Relaxed structures: MgTl2SiTe4

Films of MgTl2SiTe4 with (100) faces were cut to different thicknesses. Each has the bulk's composition, and bare surfaces. Indices refer to the conventional cell of the ordered crystal (I-42m). The in-plane lattice was held at the bulk's, and all atoms relaxed.

The (100) surface of MgTl2SiTe4 (I-42m), 4.2 Å film, relaxed in HSE06:
8
Lattice="8.5765 0 0 0 7.0187 0 0 0 15.8795" pbc="T T F"
Te 2.826 1.532 6.55
Te 5.75 5.487 6.55
Tl 0 0 7.94
Si 4.288 0 7.94
Tl 0 3.509 7.94
Mg 4.288 3.509 7.94
Te 5.75 1.532 9.33
Te 2.826 5.487 9.33

The (100) surface of MgTl2SiTe4 (I-42m), 4.2 Å film, relaxed in PBEsol:
8
Lattice="8.3432 0 0 0 6.9228 0 0 0 15.8795" pbc="T T F"
Te 2.712 1.514 6.522
Te 5.631 5.409 6.522
Tl 0 0 7.94
Si 4.172 0 7.94
Tl 0 3.461 7.94
Mg 4.172 3.461 7.94
Te 5.631 1.514 9.357
Te 2.712 5.409 9.357

The (100) surface of MgTl2SiTe4 (I-42m), 4.2 Å film, relaxed in r2SCAN:
8
Lattice="8.6 0 0 0 7.0182 0 0 0 15.8795" pbc="T T F"
Te 2.827 1.535 6.548
Te 5.773 5.483 6.548
Tl 0 0 7.94
Si 4.3 0 7.94
Tl 0 3.509 7.94
Mg 4.3 3.509 7.94
Te 5.773 1.535 9.332
Te 2.827 5.483 9.332

The (100) surface of MgTl2SiTe4 (I-42m), 8.3 Å film, relaxed in HSE06:
16
Lattice="8.5765 0 0 0 7.0187 0 0 0 20.0511" pbc="T T F"
Te 2.827 1.508 6.446
Te 5.749 5.511 6.446
Mg 4.288 3.509 7.744
Si 4.288 0 7.81
Tl 0 0 8.091
Tl 0 3.509 8.11
Te 5.681 1.55 9.288
Te 2.896 5.468 9.288
Te 1.393 1.959 10.763
Te 7.184 5.06 10.763
Tl 4.288 0 11.941
Tl 4.288 3.509 11.96
Si 0 3.509 12.241
Mg 0 0 12.307
Te 7.116 2.001 13.605
Te 1.461 5.017 13.605

The (100) surface of MgTl2SiTe4 (I-42m), 8.3 Å film, relaxed in PBEsol:
16
Lattice="8.3432 0 0 0 6.9228 0 0 0 20.0511" pbc="T T F"
Te 2.715 1.495 6.508
Te 5.629 5.428 6.508
Si 4.172 0 7.901
Mg 4.172 3.461 7.854
Tl 0 0 8.109
Tl 0 3.461 8.066
Te 5.589 1.534 9.393
Te 2.755 5.388 9.393
Te 1.417 1.927 10.658
Te 6.926 4.996 10.658
Tl 4.172 3.461 11.942
Tl 4.172 0 11.985
Mg 0 0 12.197
Si 0 3.461 12.15
Te 6.886 1.966 13.543
Te 1.457 4.956 13.543

The (100) surface of MgTl2SiTe4 (I-42m), 8.3 Å film, relaxed in r2SCAN:
16
Lattice="8.6 0 0 0 7.0182 0 0 0 20.0511" pbc="T T F"
Te 2.825 1.506 6.433
Te 5.775 5.512 6.433
Mg 4.3 3.509 7.725
Si 4.3 0 7.796
Tl 0 0 8.094
Tl 0 3.509 8.122
Te 5.698 1.561 9.281
Te 2.902 5.457 9.281
Te 1.398 1.948 10.77
Te 7.202 5.071 10.77
Tl 4.3 0 11.93
Tl 4.3 3.509 11.957
Mg 0 0 12.326
Si 0 3.509 12.255
Te 7.125 2.003 13.618
Te 1.475 5.016 13.618

The (100) surface of MgTl2SiTe4 (I-42m), 12.5 Å film, relaxed in HSE06:
24
Lattice="8.5765 0 0 0 7.0187 0 0 0 24.2227" pbc="T T F"
Te 2.84 1.508 6.425
Te 5.736 5.511 6.425
Mg 4.288 3.509 7.743
Si 4.288 0 7.81
Tl 0 0 7.968
Tl 0 3.509 7.997
Te 5.701 1.555 9.258
Te 2.875 5.463 9.258
Te 1.415 1.976 10.677
Te 7.162 5.042 10.677
Mg 0 0 12.111
Tl 4.288 0 12.111
Si 0 3.509 12.111
Tl 4.288 3.509 12.111
Te 7.162 1.976 13.545
Te 1.415 5.042 13.545
Te 2.875 1.555 14.965
Te 5.701 5.463 14.965
Tl 0 3.509 16.225
Tl 0 0 16.255
Si 4.288 0 16.413
Mg 4.288 3.509 16.479
Te 5.736 1.508 17.797
Te 2.84 5.511 17.797

The (100) surface of MgTl2SiTe4 (I-42m), 12.5 Å film, relaxed in PBEsol:
24
Lattice="8.3432 0 0 0 6.9228 0 0 0 24.2227" pbc="T T F"
Te 2.722 1.488 6.535
Te 5.621 5.435 6.535
Si 4.172 0 7.947
Mg 4.172 3.461 7.878
Tl 0 3.461 8.044
Tl 0 0 8.088
Te 5.606 1.55 9.403
Te 2.737 5.373 9.403
Te 1.43 1.942 10.653
Te 6.913 4.981 10.653
Mg 0 0 12.111
Tl 4.172 0 12.111
Si 0 3.461 12.111
Tl 4.172 3.461 12.111
Te 6.913 1.942 13.57
Te 1.43 4.981 13.57
Te 2.737 1.55 14.82
Te 5.606 5.373 14.82
Tl 0 0 16.134
Tl 0 3.461 16.179
Si 4.172 0 16.276
Mg 4.172 3.461 16.345
Te 5.621 1.488 17.687
Te 2.722 5.435 17.687

The (100) surface of MgTl2SiTe4 (I-42m), 12.5 Å film, relaxed in r2SCAN:
24
Lattice="8.6 0 0 0 7.0182 0 0 0 24.2227" pbc="T T F"
Te 2.84 1.508 6.41
Te 5.76 5.511 6.41
Mg 4.3 3.509 7.726
Si 4.3 0 7.796
Tl 0 0 7.964
Tl 0 3.509 7.999
Te 5.718 1.564 9.25
Te 2.882 5.454 9.25
Te 1.422 1.969 10.674
Te 7.178 5.049 10.674
Mg 0 0 12.111
Tl 4.3 0 12.111
Si 0 3.509 12.111
Tl 4.3 3.509 12.111
Te 7.178 1.969 13.549
Te 1.422 5.049 13.549
Te 2.882 1.564 14.972
Te 5.718 5.454 14.972
Tl 0 3.509 16.224
Tl 0 0 16.259
Si 4.3 0 16.427
Mg 4.3 3.509 16.497
Te 5.76 1.508 17.813
Te 2.84 5.511 17.813

The (100) surface of MgTl2SiTe4 (I-42m), 16.7 Å film, relaxed in HSE06:
32
Lattice="8.5765 0 0 0 7.0187 0 0 0 28.3942" pbc="T T F"
Te 2.83 1.501 6.35
Te 5.746 5.518 6.35
Mg 4.288 3.509 7.645
Si 4.288 0 7.73
Tl 0 0 7.924
Tl 0 3.509 7.951
Te 5.696 1.561 9.178
Te 2.881 5.458 9.178
Te 1.396 1.967 10.636
Te 7.181 5.051 10.636
Tl 4.288 3.509 11.897
Mg 0 0 12.112
Tl 4.288 0 12.05
Si 0 3.509 12.085
Te 7.14 1.98 13.493
Te 1.437 5.038 13.493
Te 2.851 1.529 14.901
Te 5.725 5.49 14.901
Si 4.288 0 16.309
Tl 0 3.509 16.344
Mg 4.288 3.509 16.282
Tl 0 0 16.497
Te 5.684 1.542 17.758
Te 2.892 5.477 17.758
Te 1.407 1.949 19.216
Te 7.169 5.07 19.216
Tl 4.288 0 20.443
Tl 4.288 3.509 20.47
Mg 0 0 20.749
Si 0 3.509 20.664
Te 7.118 2.008 22.044
Te 1.458 5.011 22.044

The (100) surface of MgTl2SiTe4 (I-42m), 16.7 Å film, relaxed in PBEsol:
32
Lattice="8.3432 0 0 0 6.9228 0 0 0 28.3942" pbc="T T F"
Te 2.714 1.484 6.532
Te 5.629 5.439 6.532
Si 4.172 0 7.939
Mg 4.172 3.461 7.861
Tl 0 0 8.102
Tl 0 3.461 8.056
Te 5.602 1.553 9.396
Te 2.741 5.37 9.396
Te 1.422 1.944 10.673
Te 6.921 4.979 10.673
Mg 0 0 12.135
Tl 4.172 0 12.1
Si 0 3.461 12.145
Tl 4.172 3.461 12.066
Te 6.894 1.931 13.569
Te 1.449 4.992 13.569
Te 2.722 1.531 14.826
Te 5.621 5.392 14.826
Si 4.172 0 16.25
Tl 0 0 16.329
Tl 0 3.461 16.294
Mg 4.172 3.461 16.259
Te 5.594 1.518 17.721
Te 2.749 5.405 17.721
Te 1.43 1.909 18.998
Te 6.913 5.014 18.998
Tl 4.172 0 20.338
Tl 4.172 3.461 20.292
Mg 0 0 20.533
Si 0 3.461 20.455
Te 6.885 1.977 21.862
Te 1.458 4.945 21.862

The (100) surface of MgTl2SiTe4 (I-42m), 16.7 Å film, relaxed in r2SCAN:
32
Lattice="8.6 0 0 0 7.0182 0 0 0 28.3942" pbc="T T F"
Te 2.83 1.502 6.336
Te 5.77 5.517 6.336
Mg 4.3 3.509 7.631
Si 4.3 0 7.717
Tl 0 0 7.919
Tl 0 3.509 7.952
Te 5.713 1.569 9.171
Te 2.887 5.449 9.171
Te 1.406 1.963 10.632
Te 7.194 5.055 10.632
Tl 4.3 3.509 11.921
Tl 4.3 0 12.032
Mg 0 0 12.104
Si 0 3.509 12.087
Te 7.158 1.971 13.498
Te 1.442 5.047 13.498
Te 2.858 1.538 14.897
Te 5.742 5.48 14.897
Si 4.3 0 16.307
Mg 4.3 3.509 16.291
Tl 0 3.509 16.362
Tl 0 0 16.473
Te 5.706 1.546 17.762
Te 2.894 5.472 17.762
Te 1.413 1.94 19.224
Te 7.187 5.078 19.224
Tl 4.3 0 20.443
Tl 4.3 3.509 20.475
Si 0 3.509 20.677
Mg 0 0 20.763
Te 7.13 2.008 22.058
Te 1.47 5.011 22.058
